Relaxed point defects in Mg9Si5 (P63/m)

Each is one defect in a periodic cell, named by the atoms that it adds and removes. Nearby atoms may have rearranged, and its site needn't be the most stable one. Unless it was free, the lattice is the bulk crystal's, which may come from another functional.

One interstitial H atom (HMg54Si30, charge +1), loosely relaxed in r2SCAN:
85
Lattice="0 0 12.2886 10.7102 6.1835 0 0 12.3671 0" pbc="T T T"
Si 10.523 6.343 0.776
Mg 0.853 2.601 1.035
Mg 0.997 5.719 1.034
Mg 4.46 8.667 1.035
Mg 1.827 10.276 1.034
Mg 8.901 10.408 1.005
Mg 4.562 11.853 1.001
Mg 7.972 14.869 1.01
Si 3.532 2.048 1.069
Mg 5.281 4.183 1.052
Mg 8.017 5.612 1.081
Si 7.184 8.24 1.052
Si 10.704 14.491 1.067
Si 7.152 12.377 1.269
Si 3.59 6.197 1.356
H 1.141 11.984 1.452
Mg 9.161 7.938 3.01
Si 0.004 4.132 3.084
Mg 2.838 4.059 3.123
Mg 5.789 6.627 3.122
Mg 2.083 7.872 3.121
Mg 6.422 10.24 3.068
Si 3.578 10.319 3.082
Mg 9.346 12.807 3.089
Mg 2.399 12.888 3.138
Mg 5.661 14.048 3.079
Mg 9.932 16.255 3.111
Si 7.134 16.46 3.102
Si 0.012 12.353 4.485
Si 7.143 12.346 4.944
Si 3.562 6.18 5.031
Si 3.6 2.079 5.093
Mg 5.354 4.208 5.147
Mg 0.963 5.637 5.125
Mg 8.187 5.691 5.133
Si 7.117 8.251 5.063
Mg 4.416 8.709 5.131
Mg 1.705 10.417 5.149
Mg 8.896 10.365 5.126
Mg 4.563 11.848 5.144
Si 10.7 14.393 5.089
Mg 0.84 2.434 5.157
Mg 7.985 14.849 5.176
Si 0.021 0.018 6.97
Mg 2.722 3.717 7.147
Si 7.168 4.138 7.235
Mg 6.154 6.712 7.157
Mg 1.836 8.156 7.152
Mg 8.938 8.183 7.176
Mg 6.294 9.876 7.168
Si 3.585 10.321 7.225
Si 10.708 10.31 7.219
Mg 2.62 12.913 7.183
Mg 9.745 12.886 7.204
Mg 5.401 14.377 7.197
Mg 9.871 16.037 7.174
Si 7.15 12.389 7.416
Si 3.582 6.196 7.502
Mg 0.753 2.237 9.144
Si 3.561 2.085 9.21
Mg 8.418 5.714 9.176
Mg 1.355 5.761 9.245
Si 7.142 8.247 9.215
Si 0.003 8.272 9.221
Mg 4.31 8.314 9.249
Mg 1.561 10.623 9.152
Mg 8.636 10.696 9.237
Mg 4.937 11.929 9.226
Mg 7.873 14.518 9.243
Mg 5.062 4.51 9.259
Si 0.014 0.024 10.658
Si 7.131 12.366 11.068
Si 7.113 4.114 11.24
Si 0.02 4.18 11.217
Si 3.571 6.193 11.161
Mg 1.815 8.177 11.243
Mg 9.011 8.196 11.211
Si 3.585 10.289 11.233
Mg 2.577 12.882 11.222
Mg 2.719 3.687 11.262
Mg 6.185 6.704 11.274
Mg 6.317 9.857 11.271
Mg 9.729 12.929 11.274
Mg 5.375 14.346 11.269
Mg 9.858 16.136 11.275

One interstitial H atom (HMg54Si30, charge -1), loosely relaxed in r2SCAN:
85
Lattice="0 0 12.2886 10.7102 6.1835 0 0 12.3671 0" pbc="T T T"
Si 7.145 12.29 0.026
Mg 5.367 4.139 0.909
Mg 0.977 5.668 0.873
Mg 4.422 8.681 0.878
Si 3.423 2.095 1.001
Mg 0.771 2.508 0.975
Mg 8.112 5.609 0.979
Si 3.588 6.169 1.019
Si 0.034 8.243 0.991
Si 7.117 8.167 0.992
Mg 1.78 10.393 0.992
Mg 8.765 10.429 1.044
Mg 4.673 11.905 1.021
H 6.049 14.755 0.996
Mg 7.943 14.71 1.061
Si 10.703 18.532 1.247
Si 7.162 12.319 2.525
Mg 2.818 4.069 2.947
Mg 2.138 7.87 2.948
Mg 5.394 14.345 2.867
Mg 5.79 6.569 2.992
Mg 9.184 7.866 3.027
Mg 6.355 9.806 2.995
Si 3.639 10.281 3.012
Si 10.695 10.358 3.022
Mg 2.236 12.839 3.02
Mg 9.73 12.952 2.996
Mg 9.96 16.4 3.039
Si 7.153 4.15 3.082
Si 3.565 6.171 4.694
Si 0.013 12.365 4.913
Mg 0.854 2.54 5.028
Si 7.14 8.237 5.05
Mg 1.801 10.379 5.024
Mg 8.729 10.546 4.976
Mg 4.768 11.914 4.959
Si 3.571 14.423 5.019
Si 10.708 14.443 5.014
Mg 7.922 14.664 4.975
Mg 5.294 4.198 5.109
Mg 1.002 5.693 5.116
Mg 8.103 5.652 5.052
Mg 4.426 8.632 5.159
Si 7.126 12.363 6.197
Mg 8.991 8.182 7.027
Mg 2.583 12.866 7.04
Mg 9.823 16.083 7.024
Mg 2.754 3.628 7.136
Si 0.047 4.111 7.13
Si 7.123 4.166 7.135
Mg 1.749 8.167 7.143
Si 3.559 6.19 7.168
Mg 6.176 6.744 7.152
Mg 6.311 10.022 7.19
Si 3.534 10.286 7.157
Mg 9.58 12.833 7.181
Mg 5.503 14.256 7.174
Si 0 0.008 7.383
Si 7.146 12.376 8.695
Mg 1.299 5.708 9.14
Mg 4.293 8.358 9.127
Mg 0.778 2.086 9.186
Mg 5.092 4.446 9.173
Mg 8.497 5.784 9.184
Si 7.167 8.295 9.15
Mg 8.941 10.434 9.15
Mg 1.43 10.668 9.193
Mg 4.56 11.799 9.153
Si 3.595 14.368 9.175
Si 10.631 14.445 9.17
Mg 7.897 14.9 9.157
Si 3.536 6.175 10.823
Si 10.701 18.542 11.049
Si 7.17 4.208 11.116
Mg 6.337 10.045 11.114
Mg 9.514 12.825 11.148
Mg 2.739 3.661 11.198
Mg 6.128 6.722 11.183
Mg 1.792 8.151 11.173
Si 3.546 10.303 11.165
Si 10.701 10.283 11.184
Mg 8.95 8.156 11.266
Mg 2.581 12.887 11.28
Mg 5.572 14.249 11.285
Mg 9.839 16.049 11.282

One interstitial F atom (FMg54Si30, charge -1), loosely relaxed in r2SCAN:
85
Lattice="0 0 12.2886 10.7102 6.1835 0 0 12.3671 0" pbc="T T T"
Si 7.182 12.31 0.854
Mg 5.279 4.188 0.981
Mg 1.001 5.684 1.008
Mg 4.432 8.673 0.995
Mg 4.573 11.874 1.02
Mg 0.833 2.53 1.141
Mg 8.115 5.649 1.13
Si 7.153 8.22 1.099
Si 0.012 8.258 1.133
Mg 1.783 10.366 1.11
Si 3.473 2.125 1.178
Mg 8.917 10.381 1.162
Mg 7.991 14.819 1.169
Si 0.014 12.368 1.311
Si 3.59 6.192 1.364
Mg 2.812 4.077 3.132
Mg 5.754 6.571 3.148
Mg 2.161 7.907 3.141
Mg 6.357 9.861 3.074
Si 3.654 10.323 3.128
Mg 2.269 12.824 3.132
Mg 9.75 12.948 3.119
Mg 5.323 14.287 3.081
Si 7.108 16.434 3.147
Mg 9.202 7.894 3.165
Si 10.703 10.367 3.173
Mg 9.988 16.38 3.162
Si 7.176 12.379 3.322
Si 0.004 12.36 4.957
Mg 8.101 5.611 5.14
Si 3.583 6.186 5.052
Si 7.12 8.215 5.147
Si 0.063 8.261 5.137
Mg 8.629 10.655 5.135
Mg 4.914 11.963 5.139
Mg 7.934 14.511 5.115
Si 3.559 2.085 5.159
Mg 0.835 2.529 5.17
Mg 5.324 4.181 5.236
Mg 0.995 5.682 5.231
Mg 1.845 10.424 5.169
Mg 4.436 8.701 5.253
Si 7.162 12.384 6.792
Mg 8.983 8.18 7.111
Mg 9.864 16.079 7.108
Mg 2.732 3.702 7.226
Si 0.02 4.126 7.231
Mg 2.636 12.891 7.182
Si 7.156 4.156 7.252
Mg 6.176 6.725 7.268
Mg 1.818 8.193 7.263
Mg 6.301 9.94 7.35
Si 3.587 10.322 7.292
Mg 9.694 12.87 7.307
Mg 5.444 14.324 7.328
Si 0.038 12.383 7.428
Si 3.576 6.219 7.525
Si 3.536 2.106 9.219
Mg 7.977 14.923 9.23
Mg 0.769 2.105 9.258
Mg 5.072 4.488 9.317
Mg 1.336 5.712 9.307
Mg 8.556 5.813 9.267
Mg 4.305 8.329 9.323
Si 7.194 8.283 9.29
Mg 8.987 10.405 9.262
Mg 1.457 10.66 9.298
Si 7.185 12.357 9.281
Si 10.656 14.44 9.282
Mg 4.554 11.814 9.375
Si 0.01 0.005 11.113
Si 3.581 6.122 11.17
Mg 5.772 14.215 11.182
Mg 2.765 3.603 11.312
Si 0.041 4.088 11.307
Si 7.186 4.172 11.3
Mg 6.184 6.756 11.31
Mg 1.746 8.07 11.318
Si 3.432 10.117 11.273
Mg 6.398 10.172 11.299
F 4.676 12.645 11.32
Mg 9.355 12.766 11.286
Mg 8.994 8.152 11.384
Mg 2.605 12.896 11.373
Mg 9.887 16.057 11.393

One interstitial F atom (FMg54Si30, charge +1), loosely relaxed in r2SCAN:
85
Lattice="0 0 12.2886 10.7102 6.1835 0 0 12.3671 0" pbc="T T T"
F 6.514 15.648 0.1
Si 7.101 8.141 1.009
Mg 4.399 8.64 0.992
Mg 8.876 10.347 1.044
Mg 1.728 10.404 0.987
Mg 4.574 11.861 1.01
Si 10.621 14.502 0.991
Mg 0.855 2.51 1.076
Mg 0.942 5.684 1.062
Si 3.545 14.411 1.118
Mg 7.939 14.766 1.14
Mg 8.186 5.731 1.203
Si 0.026 0.027 1.309
Mg 5.175 4.161 1.252
Si 3.514 6.187 1.39
Si 7.151 12.286 1.399
Mg 2.787 3.979 3.137
Mg 5.779 6.646 3.116
Mg 2.045 7.91 3.098
Mg 9.193 7.911 3.09
Mg 6.37 10.198 3.121
Si 3.56 10.292 3.068
Si 10.693 10.299 3.091
Mg 2.246 12.808 3.068
Mg 9.373 12.811 3.108
Mg 9.997 16.375 3.089
Mg 5.599 14.028 3.169
Si 7.137 16.484 3.159
Si 3.546 6.169 4.839
Si 10.706 18.544 4.834
Si 7.123 12.355 4.893
Mg 0.84 2.48 5.136
Mg 0.978 5.657 5.102
Si 7.115 8.259 5.062
Mg 4.396 8.671 5.148
Mg 8.876 10.394 5.107
Mg 4.536 11.828 5.141
Si 3.562 14.404 5.106
Si 10.704 14.422 5.066
Mg 5.262 4.217 5.213
Mg 8.146 5.705 5.172
Mg 1.749 10.393 5.15
Mg 7.996 14.821 5.218
Mg 2.677 3.675 7.121
Mg 8.976 8.227 7.102
Mg 9.756 12.847 7.124
Si 0.004 4.128 7.21
Si 7.179 4.167 7.246
Mg 6.197 6.737 7.231
Mg 1.821 8.162 7.16
Mg 6.281 9.874 7.164
Si 3.576 10.307 7.242
Mg 2.637 12.894 7.214
Mg 9.87 16.02 7.232
Si 3.584 6.212 7.312
Si 0.056 12.376 7.281
Mg 5.387 14.405 7.252
Si 7.111 12.363 7.352
Mg 0.716 2.147 9.239
Si 3.503 2.087 9.231
Mg 4.655 4.603 9.187
Mg 1.38 5.703 9.241
Mg 8.845 6.066 9.161
Si 0.054 8.14 9.194
Mg 4.292 8.328 9.239
Si 7.208 8.33 9.196
Mg 1.533 10.662 9.246
Mg 7.973 14.071 9.205
Mg 8.653 10.699 9.251
Mg 4.931 11.921 9.261
Si 7.177 16.502 9.72
Mg 6.289 6.564 11.005
Mg 9.713 16.022 10.99
Si 0.026 12.306 11.13
Mg 5.487 14.524 11.097
Si 3.617 6.202 11.199
Si 3.578 10.292 11.226
Si 7.087 12.346 11.213
Si 0.006 4.112 11.26
Mg 1.797 8.168 11.261
Mg 9.007 8.159 11.325
Mg 6.293 9.81 11.267
Mg 9.733 12.848 11.316
Mg 2.628 12.901 11.289
Mg 2.699 3.683 11.363

One interstitial F atom (FMg54Si30, atomic moments summing to 0.2 μB), loosely relaxed in r2SCAN:
85
Lattice="0 0 12.2886 10.7102 6.1835 0 0 12.3671 0" pbc="T T T"
F 6.465 15.51 0.088
Mg 0.971 5.69 1.047
Mg 4.408 8.651 0.995
Mg 1.728 10.414 0.993
Mg 4.591 11.875 1.002
Si 10.656 14.49 1.012
Si 3.541 2.056 1.119
Mg 0.854 2.508 1.081
Mg 8.176 5.704 1.107
Si 7.121 8.205 1.052
Mg 8.869 10.372 1.057
Mg 5.243 4.169 1.209
Mg 7.969 14.828 1.151
Si 0.027 0.033 1.353
Si 3.555 6.18 1.35
Si 7.166 12.336 1.391
Mg 2.807 3.988 3.112
Mg 5.815 6.639 3.092
Mg 2.054 7.902 3.079
Mg 9.172 7.899 3.08
Mg 6.4 10.2 3.091
Si 3.572 10.295 3.064
Si 10.703 10.312 3.088
Mg 2.25 12.818 3.067
Mg 9.394 12.828 3.099
Mg 9.984 16.404 3.094
Si 7.146 4.127 3.169
Mg 5.618 14.046 3.158
Si 3.559 6.165 4.813
Si 10.708 6.182 4.881
Si 7.133 12.352 4.886
Mg 0.841 2.493 5.117
Mg 0.987 5.667 5.101
Si 7.123 8.246 5.074
Mg 4.409 8.666 5.137
Mg 1.758 10.387 5.139
Mg 8.881 10.387 5.103
Mg 4.548 11.825 5.135
Si 3.56 14.402 5.1
Si 10.705 14.433 5.074
Mg 5.278 4.206 5.205
Mg 8.137 5.685 5.174
Mg 7.987 14.833 5.199
Mg 2.675 3.673 7.117
Mg 8.977 8.216 7.113
Mg 9.75 12.851 7.123
Si 0.003 4.128 7.208
Si 7.157 4.138 7.245
Mg 6.203 6.715 7.238
Mg 1.809 8.173 7.178
Mg 6.284 9.854 7.171
Si 3.577 10.302 7.239
Mg 2.625 12.887 7.203
Mg 5.381 14.394 7.243
Mg 9.845 16.026 7.236
Si 3.578 6.215 7.288
Si 7.107 12.35 7.348
Si 0.049 12.37 7.331
Si 3.492 2.088 9.221
Mg 4.656 4.609 9.181
Mg 1.359 5.714 9.248
Mg 8.832 6.058 9.2
Si 0.026 8.156 9.205
Si 7.197 8.304 9.212
Mg 4.92 11.901 9.248
Mg 7.961 14.074 9.2
Mg 0.709 2.144 9.254
Mg 4.3 8.309 9.25
Mg 1.504 10.677 9.261
Mg 8.642 10.691 9.257
Si 7.169 16.503 9.717
Mg 9.656 16.055 11.045
Mg 6.283 6.518 11.084
Mg 5.473 14.478 11.061
Si 3.584 6.217 11.165
Si 3.574 10.298 11.222
Si 0.028 12.324 11.176
Si 7.088 12.318 11.2
Si 0.001 4.116 11.262
Mg 1.778 8.188 11.254
Mg 8.987 8.171 11.343
Mg 6.293 9.792 11.271
Mg 2.629 12.91 11.291
Mg 9.724 12.86 11.332
Mg 2.702 3.685 11.361

One interstitial O atom (Mg54OSi30, charge -2), loosely relaxed in r2SCAN:
85
Lattice="0 0 12.2886 10.7102 6.1835 0 0 12.3671 0" pbc="T T T"
Si 3.575 2.225 1.046
Mg 0.886 2.539 0.999
Mg 5.323 4.207 1.018
Mg 0.99 5.656 0.992
Mg 8.163 5.668 1.011
Mg 4.43 8.698 1.023
Mg 8.911 10.364 1.035
Mg 7.969 14.87 1.017
Si 3.595 6.22 1.087
Si 0.003 8.237 1.06
Si 7.15 8.238 1.074
Mg 1.763 10.356 1.072
Mg 4.561 11.78 1.079
Si 7.17 12.341 1.152
Si 0.071 12.39 1.325
O 3.949 13.278 2.182
Mg 2.861 4.082 3.008
Mg 5.766 6.63 3.043
Mg 2.126 7.811 3.041
Mg 9.349 12.796 3.047
Si 0.007 4.134 3.073
Mg 9.236 7.876 3.082
Si 3.574 10.166 3.127
Mg 6.42 10.168 3.079
Mg 5.621 14.003 3.076
Mg 9.975 16.388 3.092
Si 7.157 16.472 3.08
Mg 2.28 12.734 3.173
Si 3.582 6.107 4.822
Si 7.113 12.34 4.847
Si 0.001 12.353 4.984
Si 3.514 2.045 5.149
Mg 0.858 2.519 5.13
Mg 5.308 4.134 5.096
Mg 8.112 5.635 5.108
Mg 0.991 5.662 5.131
Si 7.145 8.219 5.073
Mg 1.759 10.329 5.123
Mg 8.885 10.374 5.121
Mg 4.53 11.807 5.145
Si 10.697 14.404 5.079
Mg 7.975 14.849 5.129
Mg 4.417 8.594 5.158
Mg 2.706 3.682 7.197
Si 0.004 4.147 7.229
Mg 6.177 6.694 7.187
Mg 1.803 8.177 7.209
Mg 8.965 8.188 7.186
Mg 6.283 9.851 7.165
Si 3.563 10.301 7.248
Mg 2.581 12.882 7.209
Mg 9.732 12.899 7.192
Mg 5.36 14.354 7.19
Mg 9.847 16.064 7.161
Si 7.131 16.481 7.216
Si 3.581 6.188 7.291
Si 7.131 12.368 7.334
Si 10.703 6.202 7.457
Si 3.566 2.065 9.244
Mg 5.054 4.475 9.233
Mg 1.362 5.734 9.201
Mg 8.494 5.729 9.248
Si 7.122 8.249 9.222
Mg 4.281 8.356 9.212
Mg 8.629 10.683 9.209
Mg 4.897 11.946 9.248
Si 10.697 14.448 9.226
Mg 7.851 14.532 9.215
Mg 0.733 2.183 9.257
Mg 1.499 10.708 9.273
Si 3.564 6.248 10.895
Si 7.133 12.386 10.96
Si 0.003 0.017 11.126
Mg 2.739 3.772 11.223
Si 7.16 4.133 11.213
Mg 1.836 8.194 11.25
Mg 8.953 8.191 11.245
Si 3.561 10.325 11.243
Si 10.708 10.305 11.197
Mg 6.147 6.695 11.288
Mg 6.302 9.893 11.29
Mg 2.608 12.93 11.314
Mg 9.714 12.874 11.275
Mg 5.355 14.389 11.282
Mg 9.868 16.049 11.279

One interstitial O atom (Mg54OSi30, charge -1, atomic moments summing to 0.2 μB), loosely relaxed in r2SCAN:
85
Lattice="0 0 12.2886 10.7102 6.1835 0 0 12.3671 0" pbc="T T T"
Si 3.572 2.221 1.042
Mg 0.874 2.534 1.016
Mg 5.337 4.216 1.023
Mg 0.975 5.665 1.002
Mg 8.17 5.672 1.01
Mg 4.425 8.695 1.019
Mg 8.913 10.364 1.044
Mg 7.968 14.871 1.021
Si 3.584 6.212 1.088
Si 7.155 8.243 1.073
Mg 1.764 10.353 1.073
Mg 4.57 11.766 1.085
Si 7.172 12.34 1.149
Si 10.706 14.427 1.069
Si 0.077 12.389 1.326
O 3.954 13.278 2.171
Mg 2.85 4.091 3.01
Mg 5.78 6.623 3.047
Mg 2.114 7.819 3.048
Mg 9.35 12.801 3.047
Si 0.005 4.138 3.077
Mg 9.237 7.868 3.083
Si 3.576 10.163 3.132
Mg 6.414 10.176 3.079
Mg 5.629 13.987 3.077
Mg 9.979 16.397 3.094
Si 7.157 16.473 3.075
Mg 2.291 12.726 3.17
Si 3.578 6.119 4.819
Si 7.115 12.342 4.848
Si 0.004 12.35 4.994
Si 3.53 2.051 5.13
Mg 0.864 2.515 5.118
Mg 5.311 4.149 5.097
Mg 8.111 5.64 5.11
Mg 0.985 5.671 5.126
Si 7.145 8.218 5.083
Mg 1.765 10.335 5.135
Mg 8.889 10.382 5.123
Si 10.699 14.415 5.081
Mg 7.981 14.847 5.131
Mg 4.413 8.6 5.174
Mg 4.539 11.803 5.155
Mg 2.713 3.684 7.175
Si 0.001 4.143 7.227
Si 7.134 4.119 7.215
Mg 6.18 6.695 7.191
Mg 1.801 8.183 7.21
Mg 8.965 8.174 7.178
Mg 6.286 9.855 7.172
Mg 2.582 12.88 7.194
Mg 9.729 12.903 7.185
Mg 5.362 14.357 7.18
Mg 9.85 16.062 7.163
Si 3.578 6.196 7.291
Si 3.569 10.3 7.255
Si 7.131 12.374 7.331
Si -0.001 0.01 7.463
Si 3.557 2.076 9.229
Mg 0.73 2.151 9.248
Mg 5.059 4.487 9.215
Mg 1.342 5.75 9.194
Si 7.132 8.25 9.226
Mg 4.293 8.354 9.213
Mg 8.623 10.692 9.207
Mg 4.896 11.939 9.234
Si 10.695 14.443 9.227
Mg 7.859 14.525 9.21
Mg 8.49 5.73 9.251
Mg 1.498 10.703 9.273
Si 3.556 6.235 10.895
Si 7.127 12.385 10.946
Si 0 0.004 11.128
Mg 2.718 3.759 11.213
Si 10.699 10.302 11.217
Si 7.157 16.497 11.214
Mg 6.144 6.694 11.287
Mg 1.831 8.187 11.264
Mg 8.953 8.179 11.257
Mg 6.299 9.891 11.283
Si 3.568 10.333 11.251
Mg 2.602 12.932 11.301
Mg 9.705 12.878 11.281
Mg 5.369 14.382 11.276
Mg 9.865 16.041 11.278

One interstitial O atom (Mg144OSi80), relaxed in r2SCAN:
225
Lattice="-10.7102 -6.1835 -12.2886 -10.7102 -6.1835 12.2886 -7.1401 12.3671 -12.2886" pbc="T T T"
Si -17.833 6.18 -23.391
Mg -18.562 4.04 -21.525
Mg -15.626 6.61 -21.53
Si -17.834 6.176 -19.704
Mg -16.11 4.177 -19.469
Si -14.199 8.209 -19.541
Mg -16.037 1.981 -17.412
Mg -18.69 3.672 -17.427
Si -21.405 4.118 -17.385
Si -14.292 4.107 -17.359
Mg -15.242 6.698 -17.422
Mg -12.454 8.17 -17.393
Si -14.279 0.005 -17.205
Si -17.841 6.186 -17.238
Mg -12.785 -1.693 -15.366
Mg -16.49 -0.442 -15.367
Si -24.988 2.054 -15.376
Mg -20.695 2.143 -15.388
Si -17.854 2.056 -15.371
Mg -13.561 2.125 -15.364
Mg -16.355 4.486 -15.381
Mg -12.931 5.739 -15.343
Si -21.431 0.003 -13.612
Si -14.287 0.006 -13.526
Si -10.717 6.189 -13.509
Si -17.844 -2.055 -13.362
Si -14.273 4.115 -13.37
Si -10.702 10.307 -13.375
Mg -12.452 -4.193 -13.329
Mg -15.122 -2.506 -13.317
Mg -25.961 0.517 -13.315
Mg -18.844 0.521 -13.316
Mg -11.687 0.517 -13.313
Mg -23.163 1.986 -13.323
Mg -16.04 1.987 -13.321
Mg -18.685 3.682 -13.337
Mg -11.551 3.671 -13.318
Mg -15.26 6.702 -13.313
Mg -12.459 8.174 -13.321
Mg -16.995 -3.673 -11.28
Mg -9.851 -3.67 -11.279
Mg -19.664 -1.98 -11.256
Mg -12.52 -1.99 -11.275
Mg -24.015 -0.52 -11.257
Mg -16.888 -0.502 -11.262
Mg -9.722 -0.519 -11.282
Mg -13.431 2.506 -11.275
Mg -20.571 2.55 -11.317
Mg -16.092 4.192 -11.281
Mg -8.955 4.193 -11.271
Mg -13.29 5.664 -11.285
Mg -9.857 8.69 -11.282
Si -14.272 -4.123 -11.233
Si -21.419 0.016 -11.166
Si -17.867 2.076 -11.224
Si -10.709 2.062 -11.227
Si -7.143 8.243 -11.232
Si -14.277 -0.006 -11.063
Si -17.823 6.194 -11.108
Si -10.697 6.179 -11.041
Mg -22.758 1.716 -9.257
Mg -18.558 4.092 -9.263
Mg -15.628 -5.748 -9.234
Mg -19.322 -4.52 -9.238
Mg -12.19 -4.496 -9.236
Mg -22.151 -2.211 -9.204
Si -25.005 -2.092 -9.234
Si -17.836 -2.067 -9.239
Mg -14.992 -2.142 -9.229
Si -10.691 -2.066 -9.232
Mg -7.837 -2.139 -9.235
Mg -12.066 0.435 -9.227
Mg -19.368 0.503 -9.188
Mg -15.778 1.697 -9.226
Mg -8.625 1.689 -9.23
Mg -11.428 4.044 -9.225
Si -14.275 4.119 -9.23
Si -7.129 4.118 -9.229
Mg -15.625 6.625 -9.242
Mg -8.498 6.618 -9.226
Mg -12.193 7.869 -9.229
Si -10.694 10.304 -9.235
O -21.132 1.098 -8.162
Si -17.832 -6.203 -7.391
Si -14.276 -0.013 -7.389
Si -7.121 -0.009 -7.388
Si -17.828 6.184 -7.436
Si -10.7 6.172 -7.402
Mg -16.085 -8.182 -7.189
Mg -20.433 -6.718 -7.169
Mg -13.289 -6.707 -7.186
Si -21.422 -4.16 -7.207
Si -14.265 -4.127 -7.232
Mg -24.149 -3.699 -7.158
Mg -16.971 -3.699 -7.185
Mg -9.828 -3.69 -7.197
Mg -19.571 -2.114 -7.202
Mg -12.514 -1.993 -7.185
Mg -24.065 -0.59 -7.175
Mg -16.887 -0.521 -7.196
Mg -9.717 -0.525 -7.182
Si -21.433 -0.323 -7.216
Si -17.849 2.055 -7.217
Si -10.707 2.054 -7.227
Mg -13.431 2.499 -7.18
Mg -6.288 2.505 -7.176
Mg -20.508 2.658 -7.193
Mg -16.104 4.192 -7.178
Mg -8.955 4.19 -7.182
Mg -13.297 5.658 -7.182
Mg -6.163 5.659 -7.177
Si -14.272 8.24 -7.228
Si -7.144 8.236 -7.224
Mg -9.858 8.683 -7.181
Mg -7.951 -2.512 -5.152
Mg -18.685 -8.699 -5.142
Si -21.406 -8.261 -5.081
Mg -22.388 -5.683 -5.125
Mg -15.243 -5.669 -5.142
Mg -19.593 -4.216 -5.11
Mg -12.447 -4.197 -5.142
Mg -22.283 -2.528 -5.104
Mg -15.11 -2.51 -5.141
Si -17.818 -2.089 -5.084
Si -10.677 -2.077 -5.103
Mg -18.843 0.473 -5.144
Mg -11.671 0.512 -5.137
Mg -4.541 0.528 -5.133
Mg -16.032 1.968 -5.141
Mg -8.885 1.985 -5.133
Mg -18.674 3.658 -5.101
Mg -11.552 3.672 -5.142
Mg -4.411 3.684 -5.136
Si -21.403 4.126 -5.084
Si -14.278 4.111 -5.094
Si -7.131 4.118 -5.089
Mg -15.246 6.7 -5.141
Mg -8.117 6.698 -5.136
Mg -12.453 8.167 -5.138
Si -17.848 6.181 -4.97
Si -17.841 -6.192 -4.925
Si -14.267 -0.001 -4.923
Si -7.134 0.004 -4.921
Si -10.712 6.181 -4.929
Si -21.43 -0.008 -4.823
Mg -16.353 -7.88 -3.093
Mg -20.051 -6.634 -3.08
Mg -12.911 -6.62 -3.098
Si -21.416 -4.126 -3.076
Si -14.271 -4.124 -3.093
Si -7.14 -4.122 -3.08
Mg -17.117 -4.05 -3.092
Mg -9.978 -4.045 -3.1
Mg -19.905 -1.693 -3.063
Mg -12.778 -1.69 -3.089
Mg -5.644 -1.685 -3.081
Mg -16.48 -0.449 -3.09
Mg -9.34 -0.439 -3.089
Si -17.844 2.045 -3.08
Mg -20.68 2.14 -3.055
Mg -13.554 2.134 -3.089
Si -10.707 2.058 -3.086
Mg -6.416 2.143 -3.084
Si -3.57 2.066 -3.081
Mg -16.34 4.486 -3.089
Mg -9.212 4.488 -3.096
Mg -12.922 5.737 -3.098
Si -10.712 -6.171 -1.279
Si -17.852 -6.183 -1.246
Si -14.281 0.004 -1.243
Si -7.143 0.012 -1.248
Si -21.412 -8.243 -1.085
Si -14.274 -8.235 -1.102
Mg -12.453 -4.182 -1.05
Si -17.843 -2.063 -1.082
Si -10.699 -2.053 -1.089
Si -14.271 4.12 -1.081
Mg -18.688 -8.701 -1.037
Mg -15.256 -5.657 -1.044
Mg -19.595 -4.198 -1.031
Mg -15.118 -2.507 -1.044
Mg -7.978 -2.503 -1.035
Mg -18.827 0.515 -1.022
Mg -11.684 0.525 -1.036
Mg -4.542 0.521 -1.031
Mg -16.028 1.988 -1.037
Mg -8.887 2.002 -1.038
Mg -18.684 3.674 -1.038
Mg -11.553 3.684 -1.037
Mg -16.087 -8.161 1.009
Mg -13.286 -6.667 0.971
Si -14.275 -4.1 1.041
Mg -16.997 -3.669 1.006
Mg -9.857 -3.66 1.006
Mg -12.522 -1.979 1.004
Mg -5.375 -1.993 1.015
Mg -16.868 -0.52 1.008
Mg -9.724 -0.514 1.002
Mg -2.582 -0.521 1.002
Mg -13.432 2.506 1.003
Mg -16.095 4.183 1.01
Si -17.843 -10.297 1.062
Si -7.138 -4.118 1.057
Si -10.707 2.07 1.057
Si -17.836 -6.18 1.218
Si -14.27 0 1.221
Si -7.123 -0.007 1.213
Si -14.251 -8.14 3.031
Mg -15.617 -5.716 3.049
Mg -12.198 -4.489 3.043
Mg -14.994 -2.131 3.06
Si -10.702 -2.056 3.058
Mg -7.851 -2.138 3.059
Mg -12.07 0.438 3.065
Mg -15.776 1.682 3.06
Si -14.278 -0.015 4.905
Mg -16.07 -8.158 5.091
Mg -13.272 -6.652 5.131
Si -14.276 -4.105 5.068
Mg -9.855 -3.683 5.108
Mg -12.517 -1.988 5.109
Mg -12.459 -4.186 7.166
Mg -12.91 -6.614 9.198
Mg -9.979 -4.054 9.189
Si -10.709 -6.18 11.01
